Relaxed structures: Im-3m V(111) on P63/mmc Ru(0001)

3 cells of V(111) on 7 of Ru(0001), with [11-2] along [5-4-10]; the film is strained by −2.1% and −2.1% in the plane and +3.5% along its normal. The learned potential PET-MAD placed the film on the substrate, for up to three pairs of terminations. DFT then relaxed up to 6 Å on each side of the interface, with the rest of the substrate held and the rest of the film rigid, and the same atoms of each slab alone.

The interface (Ru42V42), relaxed in r2SCAN+rVV10:
84
Lattice="-1.3496 7.0126 0 -5.3983 -4.6751 0 0 0 38.4" pbc="T T F"
Ru -5.397 -3.118 7.497
Ru -4.048 -0.78 7.497
Ru -1.349 -0.78 7.497
Ru -5.397 1.557 7.497
Ru -2.698 1.557 7.497
Ru -4.048 3.895 7.497
Ru -1.349 3.895 7.497
Ru -5.398 -1.558 9.55
Ru -2.699 -1.558 9.55
Ru -4.049 0.779 9.55
Ru -1.349 0.78 9.55
Ru -5.398 3.117 9.55
Ru -2.699 3.117 9.55
Ru -1.349 5.455 9.55
Ru -5.399 -3.118 11.701
Ru -4.049 -0.78 11.701
Ru -1.35 -0.78 11.701
Ru -5.399 1.557 11.701
Ru -2.7 1.557 11.701
Ru -4.049 3.895 11.701
Ru -1.35 3.895 11.701
Ru -5.409 -1.554 13.833
Ru -2.704 -1.569 13.834
Ru -4.045 0.781 13.832
Ru -1.355 0.775 13.839
Ru -5.402 3.119 13.841
Ru -2.703 3.116 13.836
Ru -1.35 5.452 13.84
Ru -5.409 -3.099 15.936
Ru -4.05 -0.78 15.909
Ru -1.364 -0.8 15.936
Ru -5.377 1.555 15.937
Ru -2.714 1.595 15.967
Ru -4.011 3.887 15.969
Ru -1.377 3.863 15.969
Ru -1.39 0.763 18
Ru -5.397 3.155 18.001
Ru -1.322 5.43 18
Ru -2.77 -1.582 18.087
Ru -5.386 -1.487 18.087
Ru -3.998 0.732 18.087
Ru -2.705 3.118 18.648
V -0.346 1.758 19.95
V -1.358 -1.173 19.953
V -5.061 1.753 19.952
V -2.487 0.877 20.467
V -4.751 4.05 20.465
V -0.871 4.421 20.466
V -4.052 -0.78 21.277
V -2.704 3.118 21.393
V -0.004 0 21.704
V -5.839 -2.256 22.396
V -1.879 -1.594 22.397
V -4.433 1.503 22.397
V -2.283 0.787 23.202
V -4.921 3.917 23.202
V -0.895 4.635 23.202
V -4.051 -0.784 24.124
V -2.701 3.117 24.116
V -1.35 7.009 24.16
V -5.847 -2.312 25.043
V -1.825 -1.578 25.043
V -4.465 1.538 25.045
V -6.289 -0.008 25.905
V -2.24 0.771 25.905
V -4.939 3.888 25.905
V -4.039 -0.788 26.776
V -6.738 2.329 26.776
V -2.689 3.108 26.776
V -5.837 -2.347 27.667
V -4.488 1.549 27.667
V -3.138 5.445 27.667
V -6.286 -0.009 28.559
V -2.237 0.77 28.559
V -4.937 3.887 28.559
V -4.036 -0.791 29.526
V -6.735 2.326 29.526
V -2.686 3.105 29.526
V -5.832 -2.351 30.145
V -4.483 1.545 30.145
V -3.133 5.441 30.145
V -6.288 -0.01 30.953
V -2.239 0.769 30.953
V -4.938 3.886 30.953

The strained slab of Im-3m V(111) alone (V42), relaxed in r2SCAN+rVV10:
42
Lattice="-1.3496 7.0126 0 -5.3983 -4.6751 0 0 0 24" pbc="T T F"
V -1.799 -1.556 6.505
V -4.504 1.559 6.505
V -0.45 2.332 6.505
V -2.25 0.778 7.263
V -4.947 3.895 7.263
V -0.899 4.673 7.263
V -4.05 -0.78 7.944
V -0.001 -0.001 7.943
V -2.7 3.116 7.945
V -1.802 -1.559 8.926
V -4.502 1.558 8.926
V -0.453 2.337 8.926
V -2.249 0.778 9.761
V -4.948 3.895 9.761
V -0.899 4.674 9.761
V -4.05 -0.779 10.653
V -0.001 0 10.652
V -2.7 3.116 10.653
V -5.846 -2.339 11.59
V -4.496 1.557 11.59
V -3.146 5.453 11.59
V -6.293 -0.001 12.436
V -2.245 0.779 12.436
V -4.944 3.895 12.436
V -4.043 -0.78 13.307
V -6.742 2.336 13.307
V -2.694 3.115 13.307
V -5.842 -2.339 14.198
V -4.492 1.557 14.198
V -3.143 5.452 14.198
V -6.291 -0.002 15.09
V -2.242 0.778 15.09
V -4.941 3.894 15.09
V -4.04 -0.783 16.057
V -6.739 2.333 16.057
V -2.691 3.113 16.057
V -5.837 -2.343 16.677
V -4.487 1.553 16.677
V -3.138 5.449 16.677
V -6.292 -0.002 17.484
V -2.243 0.777 17.484
V -4.942 3.893 17.484
